Relaxed crystal structures

CsPdPO4 (I4/mcm), relaxed in r2SCAN+rVV10:
{"group": "I4/mcm", "cell": {"a": 7.453, "c": 10.505}, "sites": [["Cs", "4a", 0, 0, 0.25], ["Pd", "4d", 0, 0.5, 0], ["P", "4b", 0, 0.5, 0.25], ["O", "16l", 0.1145, 0.6145, 0.1574]]}

Cs2Zr(PO4)2 (P-3m1), relaxed in r2SCAN+rVV10:
{"group": "P-3m1", "cell": {"a": 5.451, "c": 9.328}, "sites": [["Cs", "2d", "1/3", "2/3", 0.3369], ["Zr", "1a", 0, 0, 0], ["P", "2d", "1/3", "2/3", 0.815], ["O", "2d", "1/3", "2/3", 0.6531], ["O", "6i", 0.1798, 0.8202, 0.8722]]}

CsC8P (P21/m), relaxed in r2SCAN+rVV10:
{"group": "P2_1/m", "cell": {"a": 6.399, "b": 4.166, "c": 11.709, "beta": 99.69}, "sites": [["Cs", "2e", 0.2007, 0.75, 0.3602], ["P", "2e", 0.7543, 0.25, 0.3179], ["C", "4f", 0.0892, 0.0824, 0.0292], ["C", "4f", 0.267, 0.583, 0.0901], ["C", "4f", 0.4381, 0.0799, 0.1583], ["C", "4f", 0.603, 0.5744, 0.2362]]}

CsC8P (P-1), relaxed in r2SCAN+rVV10:
{"group": "P-1", "cell": {"a": 6.925, "b": 4.166, "c": 10.669, "alpha": 99.51, "beta": 102.92, "gamma": 73.9}, "sites": [["Cs", "2i", 0.2128, 0.351, 0.3846], ["P", "2i", 0.7675, 0.0334, 0.3237], ["C", "2i", 0.0889, 0.0538, 0.0296], ["C", "2i", 0.089, 0.3892, 0.0295], ["C", "2i", 0.2671, 0.4984, 0.0906], ["C", "2i", 0.2667, 0.8325, 0.0911], ["C", "2i", 0.4405, -0.0556, 0.1595], ["C", "2i", 0.4411, 0.2841, 0.1588], ["C", "2i", 0.6079, 0.3959, 0.2412], ["C", "2i", 0.6074, 0.7483, 0.2416]]}

CsC8P (Pnma), relaxed in r2SCAN+rVV10:
{"group": "Pnma", "cell": {"a": 8.765, "b": 4.165, "c": 16.309}, "sites": [["Cs", "4c", 0.8962, 0.75, 0.1857], ["P", "4c", 0.5756, 0.25, 0.1502], ["C", "8d", 0.0633, 0.0821, 0.0168], ["C", "8d", 0.1909, 0.5828, 0.0498], ["C", "8d", 0.3178, 0.08, 0.0829], ["C", "8d", 0.4489, 0.5741, 0.1165]]}

CsC8P (C2/m), relaxed in r2SCAN+rVV10:
{"group": "C2/m", "cell": {"a": 20.785, "b": 4.164, "c": 6.789, "beta": 101.11}, "sites": [["Cs", "4i", 0.4421, 0.5, 0.2096], ["P", "4i", 0.4094, 0, 0.7635], ["C", "8j", 0.2642, 0.1676, 0.0881], ["C", "8j", 0.2944, 0.333, 0.2641], ["C", "8j", 0.3295, 0.17, 0.4342], ["C", "8j", 0.3692, 0.3242, 0.6025]]}

CsC7P (C2/m), relaxed in r2SCAN+rVV10:
{"group": "C2/m", "cell": {"a": 13.339, "b": 4.156, "c": 10.163, "beta": 107.45}, "sites": [["Cs", "4i", 0.096, 0, 0.3781], ["P", "4i", 0.3672, 0, 0.3117], ["C", "4g", 0, 0.168, 0], ["C", "8j", 0.0944, 0.3327, 0.0655], ["C", "8j", 0.188, 0.1701, 0.1376], ["C", "8j", 0.2794, 0.324, 0.2248]]}

CsC6P (C2/m), relaxed in r2SCAN+rVV10:
{"group": "C2/m", "cell": {"a": 13.092, "b": 4.132, "c": 10.564, "beta": 91.22}, "sites": [["Cs", "4i", 0.3948, 0, 0.3296], ["P", "4i", 0.1225, 0, 0.3813], ["C", "8j", 0.2301, 0.3328, 0.0529], ["C", "8j", 0.1911, 0.1704, 0.159], ["C", "8j", 0.1557, 0.324, 0.271]]}

CsC8P (C2/m), relaxed in r2SCAN+rVV10:
{"group": "C2/m", "cell": {"a": 12.987, "b": 4.162, "c": 12.842, "beta": 93.1}, "sites": [["Cs", "4i", 0.3959, 0, 0.3514], ["P", "4i", 0.1291, 0, 0.4132], ["C", "8j", 0.2352, 0.1677, 0.0447], ["C", "8j", 0.2055, 0.3331, 0.1346], ["C", "8j", 0.1767, 0.1701, 0.2252], ["C", "8j", 0.1519, 0.3233, 0.3202]]}

CsPdPS4 (I4/mcm), relaxed in r2SCAN+rVV10:
{"group": "I4/mcm", "cell": {"a": 8.48, "c": 12.308}, "sites": [["Cs", "4a", 0, 0, 0.25], ["Pd", "4d", 0, 0.5, 0], ["P", "4b", 0, 0.5, 0.25], ["S", "16l", 0.1297, 0.6297, 0.1415]]}

CsC8P (C2/m), relaxed in r2SCAN:
{"group": "C2/m", "cell": {"a": 13.213, "b": 4.165, "c": 13.143, "beta": 91.94}, "sites": [["Cs", "4i", 0.3898, 0, 0.3586], ["P", "4i", 0.1223, 0, 0.4034], ["C", "8j", 0.2356, 0.1676, 0.044], ["C", "8j", 0.2066, 0.3332, 0.1325], ["C", "8j", 0.1774, 0.1701, 0.2213], ["C", "8j", 0.1494, 0.3235, 0.3133]]}
